Relaxed surfaces of SnGeTe2 (R3m)

Miller indices refer to the conventional cell with roughly a = 4.3 Å, c = 22.2 Å. A slab's termination, or an adsorbate's site, needn't be the most stable one. Unless it was free, the lattice is the bulk crystal's, which may come from another functional.

A (10-14) slab (5 Ge, 5 Sn and 10 Te atoms), relaxed in r2SCAN with the first 4 atoms held:
20
Lattice="4.3311 0 0 0 9.0182 0 0 0 27.0258" pbc="T T F"
Te 0 0.557 13.383
Te 0 4.86 13.52
Ge 2.166 2.42 13.643
Sn 2.166 6.933 13.641
Te 0 5.176 7.301
Te 0 0.437 7.373
Sn 2.166 2.467 7.467
Ge 2.166 6.958 7.567
Ge 0 0.232 10.176
Sn 0 4.768 10.309
Te 2.166 7.369 10.334
Te 2.166 2.676 10.433
Te 2.166 2.781 16.646
Sn 0 0.21 16.671
Ge 0 4.668 16.695
Te 2.166 7.108 16.715
Ge 2.166 6.807 19.479
Te 0 5.027 19.553
Te 0 0.342 19.724
Sn 2.166 2.337 19.652

A (11-20) slab (7 Ge, 7 Sn and 14 Te atoms), relaxed in r2SCAN:
28
Lattice="7.5017 0 0 2.5006 7.5044 0 0 0 27.2734" pbc="T T F"
Te 2.577 2.332 7.19
Te 7.582 5.833 7.153
Sn 7.375 0.051 7.26
Ge 4.792 3.788 7.423
Ge 8.696 3.93 9.023
Sn 3.764 0.106 9.15
Te 6.327 2.218 9.215
Te 3.803 5.779 9.218
Te 2.584 2.305 11.523
Te 7.59 5.839 11.48
Sn 9.941 7.448 11.526
Ge 4.877 3.681 11.621
Sn 3.766 0.078 13.637
Te 6.334 2.2 13.637
Ge 1.274 3.788 13.637
Te 3.857 5.702 13.637
Ge 4.877 3.681 15.652
Sn 9.941 7.448 15.747
Te 2.584 2.305 15.751
Te 7.59 5.839 15.794
Sn 3.764 0.106 18.124
Te 6.327 2.218 18.058
Te 3.803 5.779 18.055
Ge 8.696 3.93 18.25
Ge 4.792 3.788 19.851
Sn 7.375 0.051 20.014
Te 2.577 2.332 20.083
Te 7.582 5.833 20.12

A (10-17) slab (6 Ge, 6 Sn and 12 Te atoms), relaxed in r2SCAN with the first 8 atoms held:
24
Lattice="4.3311 0 0 -2.1656 11.5288 0 0 0 27.9654" pbc="T T F"
Sn 0 5.691 12.023
Te 2.166 3.663 12.468
Ge 0 1.347 13.247
Te 0 11.012 13.501
Sn 2.166 8.539 14.465
Te 0 6.51 14.909
Ge 2.166 4.195 15.689
Te 0 2.33 15.942
Sn 2.16 11.468 7.337
Te -0.006 9.534 7.714
Ge 2.161 7.055 8.59
Te -0.008 5.283 8.779
Sn 2.166 2.861 9.638
Te -0.007 0.798 10.182
Ge 0.001 9.987 10.634
Te 2.161 8.152 11.15
Sn 0.006 11.375 16.872
Te 2.168 9.351 17.418
Ge 0.007 6.952 18.015
Te 2.168 5.17 18.327
Sn 0.007 2.642 19.03
Te 2.171 0.763 19.697
Ge 2.172 9.558 20.222
Te 0.005 7.843 20.655

A (1 0 -1 10) slab (7 Ge, 7 Sn and 14 Te atoms), relaxed in r2SCAN with the first 12 atoms held:
28
Lattice="4.3311 0 0 0 14.5821 0 0 0 26.6401" pbc="T T F"
Sn 2.166 4.931 11.001
Ge 0 12.22 11.005
Te 2.166 10.424 11.567
Te 0 3.006 11.779
Ge 2.166 0.853 12.935
Sn 0 8.147 12.931
Te 0 13.64 13.497
Te 2.166 6.222 13.709
Ge 0 4.07 14.865
Sn 2.166 11.363 14.861
Te 2.166 2.274 15.427
Te 0 9.438 15.639
Sn 2.166 13.04 7.29
Ge 0 5.877 7.36
Te 2.166 4.166 7.793
Te 0 11.2 7.945
Sn 0 1.752 9.13
Ge 2.166 9.083 9.171
Te 0 7.266 9.804
Te 2.166 14.393 9.945
Ge 2.166 7.147 16.695
Sn 0 14.456 16.747
Te 0 5.445 17.294
Te 2.166 12.596 17.528
Ge 0 10.064 18.401
Sn 2.166 3.002 18.46
Te 2.166 8.461 19.135
Te 0 1.245 19.352
